Relaxed surfaces of Ge5Pt15Ag4 (P-1)

Miller indices refer to the conventional cell with roughly a = 5.6 Å, b = 5.5 Å, c = 28.0 Å, alpha = 90.3°, beta = 89.1°, gamma = 120.3°. A slab's termination, or an adsorbate's site, needn't be the most stable one. Unless it was free, the lattice is the bulk crystal's, which may come from another functional.

A (001) slab (8 Ag, 10 Ge and 30 Pt atoms), relaxed in RPBE with the first 32 atoms held:
48
Lattice="5.6182 0 0 -2.8273 4.9314 0 0 0 40.433" pbc="T T F"
Pt 1.292 2.115 12.124
Pt 4.112 2.626 12.221
Pt 0.366 4.871 12.233
Ge -2.743 4.852 12.426
Ge -0.08 3.277 14.331
Pt 1.523 0.588 14.534
Pt 2.401 3.287 14.479
Pt 4.319 1.091 14.761
Pt -1.322 3.595 16.622
Pt 0.536 1.41 17.018
Ge 3.026 1.415 16.971
Pt 1.468 4.095 16.971
Pt 4.294 2.168 19.118
Pt -0.38 4.842 19.057
Ge 2.755 4.821 19.087
Pt 1.484 2.628 19.457
Pt 4.302 0.239 21.264
Pt 1.491 0.693 21.596
Ge 0.207 2.975 21.63
Pt 3.337 2.953 21.658
Ge 2.771 1.438 23.727
Pt -0.359 1.46 23.698
Pt 1.487 3.72 23.761
Pt -1.324 4.174 24.093
Pt 1.495 1.785 25.9
Pt 4.303 2.245 26.239
Pt 0.531 4.502 26.3
Ge 3.014 4.523 26.27
Pt 2.442 3.003 28.339
Pt 1.511 0.318 28.386
Ge -0.048 2.998 28.386
Pt 4.3 0.818 28.735
Ag 0.058 3.15 7.069
Ag 1.475 0.685 7.2
Ag 4.273 0.681 7.205
Ag 2.868 3.146 7.252
Ag 0.04 1.551 9.651
Ag -1.317 4.026 9.742
Ag 1.476 3.976 9.75
Ag 2.883 1.535 9.761
Pt -1.343 3.335 30.545
Pt 1.46 3.825 30.82
Pt 0.557 1.094 30.916
Ge 3.042 1.149 31.017
Pt -0.335 4.539 33.013
Pt 4.388 1.83 33.068
Pt 1.618 2.383 33.2
Ge 2.786 4.575 33.187

A (001) slab with O added as an adsorbate (8 Ag, 10 Ge, 1 O and 30 Pt atoms), relaxed in RPBE with the first 40 atoms held:
49
Lattice="5.6182 0 0 2.7909 4.9314 0 0 0 40.433" pbc="T T F"
Ag 5.676 3.15 5.819
Ag 1.475 0.685 5.95
Ag 4.273 0.681 5.955
Ag 2.868 3.146 6.002
Ag 5.659 1.551 8.401
Ag 2.883 1.535 8.511
Ag 4.301 4.026 8.492
Ag 7.094 3.976 8.5
Pt 1.292 2.115 10.874
Pt 4.112 2.626 10.971
Pt 5.984 4.871 10.983
Ge 2.875 4.852 11.176
Ge 5.538 3.277 13.081
Pt 2.401 3.287 13.229
Pt 1.523 0.588 13.284
Pt 4.319 1.091 13.511
Pt 4.296 3.595 15.372
Ge 3.026 1.415 15.721
Pt 7.086 4.095 15.721
Pt 6.155 1.41 15.768
Ge 2.755 4.821 17.837
Pt 5.239 4.842 17.807
Pt 4.294 2.168 17.868
Pt 7.102 2.628 18.207
Pt 4.302 0.239 20.014
Pt 1.491 0.693 20.346
Pt 3.337 2.953 20.408
Ge 5.825 2.975 20.38
Pt 5.259 1.46 22.448
Ge 2.771 1.438 22.477
Pt 7.105 3.72 22.511
Pt 4.295 4.174 22.843
Pt 1.495 1.785 24.65
Pt 4.303 2.245 24.989
Ge 3.014 4.523 25.02
Pt 6.149 4.502 25.05
Pt 1.511 0.318 27.136
Pt 2.442 3.003 27.089
Ge 5.57 2.998 27.136
Pt 4.3 0.818 27.485
Pt 4.333 3.456 29.28
Ge 2.785 1.433 29.502
Pt 7.105 3.656 29.546
Pt 5.902 0.993 29.894
Pt 3.007 0.058 31.546
Pt 4.132 2.609 31.817
Pt 6.891 2.425 32.057
Ge 2.699 4.614 32.106
O 0.631 0.883 33.275

A (001) slab with O added as an adsorbate (8 Ag, 10 Ge, 1 O and 30 Pt atoms), relaxed in RPBE with the first 40 atoms held:
49
Lattice="5.6182 0 0 2.7909 4.9314 0 0 0 40.433" pbc="T T F"
Ag 5.676 3.15 5.819
Ag 1.475 0.685 5.95
Ag 4.273 0.681 5.955
Ag 2.868 3.146 6.002
Ag 5.659 1.551 8.401
Ag 2.883 1.535 8.511
Ag 4.301 4.026 8.492
Ag 7.094 3.976 8.5
Pt 1.292 2.115 10.874
Pt 4.112 2.626 10.971
Pt 5.984 4.871 10.983
Ge 2.875 4.852 11.176
Ge 5.538 3.277 13.081
Pt 2.401 3.287 13.229
Pt 1.523 0.588 13.284
Pt 4.319 1.091 13.511
Pt 4.296 3.595 15.372
Ge 3.026 1.415 15.721
Pt 7.086 4.095 15.721
Pt 6.155 1.41 15.768
Ge 2.755 4.821 17.837
Pt 5.239 4.842 17.807
Pt 4.294 2.168 17.868
Pt 7.102 2.628 18.207
Pt 4.302 0.239 20.014
Pt 1.491 0.693 20.346
Pt 3.337 2.953 20.408
Ge 5.825 2.975 20.38
Pt 5.259 1.46 22.448
Ge 2.771 1.438 22.477
Pt 7.105 3.72 22.511
Pt 4.295 4.174 22.843
Pt 1.495 1.785 24.65
Pt 4.303 2.245 24.989
Ge 3.014 4.523 25.02
Pt 6.149 4.502 25.05
Pt 1.511 0.318 27.136
Pt 2.442 3.003 27.089
Ge 5.57 2.998 27.136
Pt 4.3 0.818 27.485
Pt 4.882 3.871 29.426
Pt 6.129 1.3 29.523
Ge 3.1 1.291 29.688
Pt 7.695 3.723 29.782
Pt 4.487 2.187 31.61
Pt 1.642 1.985 31.928
Pt 6.169 4.509 31.933
Ge 2.995 4.072 32.422
O 1.595 0.238 33.083

A (001) slab with O added as an adsorbate (8 Ag, 10 Ge, 1 O and 30 Pt atoms), relaxed in RPBE with the first 40 atoms held:
49
Lattice="5.6182 0 0 2.7909 4.9314 0 0 0 40.433" pbc="T T F"
Ag 5.676 3.15 5.819
Ag 1.475 0.685 5.95
Ag 4.273 0.681 5.955
Ag 2.868 3.146 6.002
Ag 5.659 1.551 8.401
Ag 2.883 1.535 8.511
Ag 4.301 4.026 8.492
Ag 7.094 3.976 8.5
Pt 1.292 2.115 10.874
Pt 4.112 2.626 10.971
Pt 5.984 4.871 10.983
Ge 2.875 4.852 11.176
Ge 5.538 3.277 13.081
Pt 2.401 3.287 13.229
Pt 1.523 0.588 13.284
Pt 4.319 1.091 13.511
Pt 4.296 3.595 15.372
Ge 3.026 1.415 15.721
Pt 7.086 4.095 15.721
Pt 6.155 1.41 15.768
Ge 2.755 4.821 17.837
Pt 5.239 4.842 17.807
Pt 4.294 2.168 17.868
Pt 7.102 2.628 18.207
Pt 4.302 0.239 20.014
Pt 1.491 0.693 20.346
Pt 3.337 2.953 20.408
Ge 5.825 2.975 20.38
Pt 5.259 1.46 22.448
Ge 2.771 1.438 22.477
Pt 7.105 3.72 22.511
Pt 4.295 4.174 22.843
Pt 1.495 1.785 24.65
Pt 4.303 2.245 24.989
Ge 3.014 4.523 25.02
Pt 6.149 4.502 25.05
Pt 1.511 0.318 27.136
Pt 2.442 3.003 27.089
Ge 5.57 2.998 27.136
Pt 4.3 0.818 27.485
Pt 4.215 3.333 29.305
Pt 7.053 3.8 29.544
Ge 3.032 1.129 29.742
Pt 6.182 1.077 29.664
Pt 4.456 1.729 31.74
Pt 5.36 4.441 31.69
Pt 1.598 2.267 31.913
Ge 3.067 4.789 32.471
O 2.474 3.389 33.432

A (001) slab with O2H added as an adsorbate (8 Ag, 10 Ge, 1 H, 2 O and 30 Pt atoms), relaxed in RPBE with the first 40 atoms held:
51
Lattice="5.6182 0 0 2.7909 4.9314 0 0 0 40.433" pbc="T T F"
Ag 5.676 3.15 5.819
Ag 1.475 0.685 5.95
Ag 4.273 0.681 5.955
Ag 2.868 3.146 6.002
Ag 5.659 1.551 8.401
Ag 2.883 1.535 8.511
Ag 4.301 4.026 8.492
Ag 7.094 3.976 8.5
Pt 1.292 2.115 10.874
Pt 4.112 2.626 10.971
Pt 5.984 4.871 10.983
Ge 2.875 4.852 11.176
Ge 5.538 3.277 13.081
Pt 2.401 3.287 13.229
Pt 1.523 0.588 13.284
Pt 4.319 1.091 13.511
Pt 4.296 3.595 15.372
Ge 3.026 1.415 15.721
Pt 7.086 4.095 15.721
Pt 6.155 1.41 15.768
Ge 2.755 4.821 17.837
Pt 5.239 4.842 17.807
Pt 4.294 2.168 17.868
Pt 7.102 2.628 18.207
Pt 4.302 0.239 20.014
Pt 1.491 0.693 20.346
Pt 3.337 2.953 20.408
Ge 5.825 2.975 20.38
Pt 5.259 1.46 22.448
Ge 2.771 1.438 22.477
Pt 7.105 3.72 22.511
Pt 4.295 4.174 22.843
Pt 1.495 1.785 24.65
Pt 4.303 2.245 24.989
Ge 3.014 4.523 25.02
Pt 6.149 4.502 25.05
Pt 1.511 0.318 27.136
Pt 2.442 3.003 27.089
Ge 5.57 2.998 27.136
Pt 4.3 0.818 27.485
Pt 4.228 3.35 29.254
Ge 2.987 1.16 29.649
Pt 7.058 3.78 29.569
Pt 6.111 1.055 29.742
Pt 5.125 4.633 31.61
Pt 4.214 1.929 31.724
Pt 7.076 2.637 32.017
Ge 2.7 4.768 32.359
O 0.211 0.209 34.227
O 0.974 1.473 34.334
H 5.894 2.062 34.692

A (001) slab with O2H added as an adsorbate (8 Ag, 10 Ge, 1 H, 2 O and 30 Pt atoms), relaxed in RPBE with the first 40 atoms held:
51
Lattice="5.6182 0 0 2.7909 4.9314 0 0 0 40.433" pbc="T T F"
Ag 5.676 3.15 5.819
Ag 1.475 0.685 5.95
Ag 4.273 0.681 5.955
Ag 2.868 3.146 6.002
Ag 5.659 1.551 8.401
Ag 2.883 1.535 8.511
Ag 4.301 4.026 8.492
Ag 7.094 3.976 8.5
Pt 1.292 2.115 10.874
Pt 4.112 2.626 10.971
Pt 5.984 4.871 10.983
Ge 2.875 4.852 11.176
Ge 5.538 3.277 13.081
Pt 2.401 3.287 13.229
Pt 1.523 0.588 13.284
Pt 4.319 1.091 13.511
Pt 4.296 3.595 15.372
Ge 3.026 1.415 15.721
Pt 7.086 4.095 15.721
Pt 6.155 1.41 15.768
Ge 2.755 4.821 17.837
Pt 5.239 4.842 17.807
Pt 4.294 2.168 17.868
Pt 7.102 2.628 18.207
Pt 4.302 0.239 20.014
Pt 1.491 0.693 20.346
Pt 3.337 2.953 20.408
Ge 5.825 2.975 20.38
Pt 5.259 1.46 22.448
Ge 2.771 1.438 22.477
Pt 7.105 3.72 22.511
Pt 4.295 4.174 22.843
Pt 1.495 1.785 24.65
Pt 4.303 2.245 24.989
Ge 3.014 4.523 25.02
Pt 6.149 4.502 25.05
Pt 1.511 0.318 27.136
Pt 2.442 3.003 27.089
Ge 5.57 2.998 27.136
Pt 4.3 0.818 27.485
Pt 4.243 3.344 29.328
Pt 7.082 3.847 29.568
Ge 2.99 1.193 29.663
Pt 6.096 1.191 29.685
Pt 5.287 4.663 31.648
Ge 2.766 4.719 31.798
Pt 4.383 2.009 31.896
Pt 1.597 2.505 31.959
O 3.945 2.075 33.91
O 2.465 2.179 34.117
H 2.251 1.238 34.295

A (001) slab with O2H added as an adsorbate (8 Ag, 10 Ge, 1 H, 2 O and 30 Pt atoms), relaxed in RPBE with the first 40 atoms held:
51
Lattice="5.6182 0 0 2.7909 4.9314 0 0 0 40.433" pbc="T T F"
Ag 5.676 3.15 5.819
Ag 1.475 0.685 5.95
Ag 4.273 0.681 5.955
Ag 2.868 3.146 6.002
Ag 5.659 1.551 8.401
Ag 2.883 1.535 8.511
Ag 4.301 4.026 8.492
Ag 7.094 3.976 8.5
Pt 1.292 2.115 10.874
Pt 4.112 2.626 10.971
Pt 5.984 4.871 10.983
Ge 2.875 4.852 11.176
Ge 5.538 3.277 13.081
Pt 2.401 3.287 13.229
Pt 1.523 0.588 13.284
Pt 4.319 1.091 13.511
Pt 4.296 3.595 15.372
Ge 3.026 1.415 15.721
Pt 7.086 4.095 15.721
Pt 6.155 1.41 15.768
Ge 2.755 4.821 17.837
Pt 5.239 4.842 17.807
Pt 4.294 2.168 17.868
Pt 7.102 2.628 18.207
Pt 4.302 0.239 20.014
Pt 1.491 0.693 20.346
Pt 3.337 2.953 20.408
Ge 5.825 2.975 20.38
Pt 5.259 1.46 22.448
Ge 2.771 1.438 22.477
Pt 7.105 3.72 22.511
Pt 4.295 4.174 22.843
Pt 1.495 1.785 24.65
Pt 4.303 2.245 24.989
Ge 3.014 4.523 25.02
Pt 6.149 4.502 25.05
Pt 1.511 0.318 27.136
Pt 2.442 3.003 27.089
Ge 5.57 2.998 27.136
Pt 4.3 0.818 27.485
Pt 4.215 3.341 29.282
Pt 7.027 3.811 29.533
Pt 6.149 1.058 29.685
Ge 3.015 1.152 29.724
Pt 5.178 4.586 31.683
Pt 4.349 1.839 31.758
Pt 1.563 2.509 31.923
Ge 2.758 4.637 32.43
O 2.832 4.823 34.318
O 2.121 3.662 34.88
H 6.919 4.093 35.195

A (001) slab (8 Ag, 10 Ge and 30 Pt atoms), relaxed in RPBE with the first 40 atoms held:
48
Lattice="5.6182 0 0 2.7909 4.9314 0 0 0 40.433" pbc="T T F"
Ag 5.676 3.15 5.819
Ag 1.475 0.685 5.95
Ag 4.273 0.681 5.955
Ag 2.868 3.146 6.002
Ag 5.659 1.551 8.401
Ag 2.883 1.535 8.511
Ag 4.301 4.026 8.492
Ag 7.094 3.976 8.5
Pt 1.292 2.115 10.874
Pt 4.112 2.626 10.971
Pt 5.984 4.871 10.983
Ge 2.875 4.852 11.176
Ge 5.538 3.277 13.081
Pt 2.401 3.287 13.229
Pt 1.523 0.588 13.284
Pt 4.319 1.091 13.511
Pt 4.296 3.595 15.372
Ge 3.026 1.415 15.721
Pt 7.086 4.095 15.721
Pt 6.155 1.41 15.768
Ge 2.755 4.821 17.837
Pt 5.239 4.842 17.807
Pt 4.294 2.168 17.868
Pt 7.102 2.628 18.207
Pt 4.302 0.239 20.014
Pt 1.491 0.693 20.346
Pt 3.337 2.953 20.408
Ge 5.825 2.975 20.38
Pt 5.259 1.46 22.448
Ge 2.771 1.438 22.477
Pt 7.105 3.72 22.511
Pt 4.295 4.174 22.843
Pt 1.495 1.785 24.65
Pt 4.303 2.245 24.989
Ge 3.014 4.523 25.02
Pt 6.149 4.502 25.05
Pt 1.511 0.318 27.136
Pt 2.442 3.003 27.089
Ge 5.57 2.998 27.136
Pt 4.3 0.818 27.485
Pt 4.274 3.337 29.293
Pt 7.078 3.821 29.566
Pt 6.167 1.09 29.666
Ge 3.038 1.154 29.766
Pt 4.392 1.834 31.819
Pt 5.294 4.541 31.756
Pt 1.619 2.386 31.947
Ge 2.794 4.574 31.942
